Relaxed crystal structures

GaAl3N4 (Pmn21), relaxed in r2SCAN+rVV10:
{"group": "Pmn2_1", "cell": {"a": 6.239, "b": 5.403, "c": 5.032}, "sites": [["Ga", "2a", 0, 0.8339, 0], ["Al", "2a", 0, 0.1685, 0.4996], ["Al", "4b", 0.2501, 0.3339, -0.0005], ["N", "2a", 0, 0.8349, 0.3898], ["N", "2a", 0, 0.1751, 0.876], ["N", "4b", 0.2444, 0.3368, 0.3758]]}

Fe (Im-3m), no spin, relaxed in r2SCAN+rVV10:
{"group": "Im-3m", "cell": {"a": 2.72}, "sites": [["Fe", "2a", 0, 0, 0]]}

Os5Ga2Si6 (I4122), relaxed in r2SCAN+rVV10:
{"group": "I4_122", "cell": {"a": 5.68, "c": 22.606}, "sites": [["Os", "4a", 0, 0, 0], ["Os", "8c", 0, 0, 0.2004], ["Os", "8c", 0, 0, 0.3972], ["Ga", "8d", 0.3351, 0.3351, 0], ["Si", "8f", 0.1459, 0.25, 0.125], ["Si", "16g", 0.6916, 0.1518, 0.058]]}

Os5Ga2Si6 (I4122), relaxed in r2SCAN+rVV10:
{"group": "I4_122", "cell": {"a": 5.695, "c": 22.361}, "sites": [["Os", "4a", 0, 0, 0], ["Os", "8c", 0, 0, 0.2095], ["Os", "8c", 0, 0, 0.402], ["Ga", "8f", 0.1317, 0.25, 0.125], ["Si", "8d", 0.3379, 0.3379, 0], ["Si", "16g", 0.1495, 0.6882, 0.9413]]}

Os2GaAl3 (C2), relaxed in r2SCAN+rVV10:
{"group": "C2", "cell": {"a": 4.676, "b": 8.044, "c": 4.974, "beta": 117.79}, "sites": [["Os", "2a", 0, 0, 0], ["Os", "2b", 0, 0.7484, 0.5], ["Ga", "2a", 0, 0.3332, 0], ["Al", "2a", 0, 0.6692, 0], ["Al", "2b", 0, 0.081, 0.5], ["Al", "2b", 0, 0.4195, 0.5]]}

ReGaSi (Fdd2), relaxed in r2SCAN+rVV10:
{"group": "Fdd2", "cell": {"a": 4.617, "b": 8.693, "c": 8.075}, "sites": [["Re", "8a", 0, 0, 0], ["Ga", "8a", 0, 0, 0.3403], ["Si", "8a", 0, 0, 0.6719]]}

TiFeIrGa (F-43m), relaxed in r2SCAN+rVV10:
{"group": "F-43m", "cell": {"a": 5.948}, "sites": [["Ga", "4a", 0, 0, 0], ["Ti", "4b", 0.5, 0.5, 0.5], ["Fe", "4c", 0.25, 0.25, 0.25], ["Ir", "4d", 0.75, 0.75, 0.75]]}

Os3IrGaSi3 (R3), relaxed in r2SCAN+rVV10:
{"group": "R3", "cell": {"a": 6.681, "c": 8.436}, "sites": [["Ir", "3a", 0, 0, 0.135], ["Ga", "3a", 0, 0, 0.8431], ["Os", "9b", 0.3324, 0.4131, 0.2908], ["Si", "9b", 0.9498, 0.2263, 0.3935]]}

GaAl4N5 (P63mc), relaxed in r2SCAN+rVV10:
{"group": "P6_3mc", "cell": {"a": 3.118, "c": 25.093}, "sites": [["Ga", "2b", "1/3", "2/3", 0], ["Al", "2b", "1/3", "2/3", 0.6012], ["Al", "2b", "1/3", "2/3", 0.2002], ["Al", "2b", "1/3", "2/3", 0.7991], ["Al", "2b", "1/3", "2/3", 0.398], ["N", "2b", "1/3", "2/3", 0.0782], ["N", "2b", "1/3", "2/3", 0.6768], ["N", "2b", "1/3", "2/3", 0.2757], ["N", "2b", "1/3", "2/3", 0.8747], ["N", "2b", "1/3", "2/3", 0.4735]]}

GaAl4N5 (R3m), relaxed in r2SCAN+rVV10:
{"group": "R3m", "cell": {"a": 3.11, "c": 37.845}, "sites": [["Ga", "3a", 0, 0, 0], ["Al", "3a", 0, 0, 0.7342], ["Al", "3a", 0, 0, 0.1334], ["Al", "3a", 0, 0, 0.5331], ["Al", "3a", 0, 0, 0.2654], ["N", "3a", 0, 0, 0.0518], ["N", "3a", 0, 0, 0.7841], ["N", "3a", 0, 0, 0.1836], ["N", "3a", 0, 0, 0.583], ["N", "3a", 0, 0, 0.3153]]}

GaAl3O6 (R3), relaxed in r2SCAN+rVV10:
{"group": "R3", "cell": {"a": 4.809, "c": 13.077}, "sites": [["Ga", "3a", 0, 0, 0.356], ["Al", "3a", 0, 0, 0.149], ["Al", "3a", 0, 0, 0.645], ["Al", "3a", 0, 0, 0.8501], ["O", "9b", 0.3092, -0.0038, 0.2456], ["O", "9b", 0.6925, -0.0145, 0.7483]]}

GaAl4N5 (P21), relaxed in r2SCAN+rVV10:
{"group": "P2_1", "cell": {"a": 5.398, "b": 5.02, "c": 8.245, "beta": 109.1}, "sites": [["Ga", "2a", 0.9337, 0, 0.1998], ["Al", "2a", 0.334, -0.0004, 0.0003], ["Al", "2a", 0.5342, -0.0009, 0.4013], ["Al", "2a", 0.1343, -0.0008, 0.6002], ["Al", "2a", 0.7303, -0.0007, 0.7983], ["N", "2a", 0.9343, 0.3903, 0.1996], ["N", "2a", 0.3393, 0.3764, 0.0053], ["N", "2a", 0.5346, 0.3778, 0.4007], ["N", "2a", 0.1343, 0.3766, 0.595], ["N", "2a", 0.7242, 0.3767, 0.7994]]}
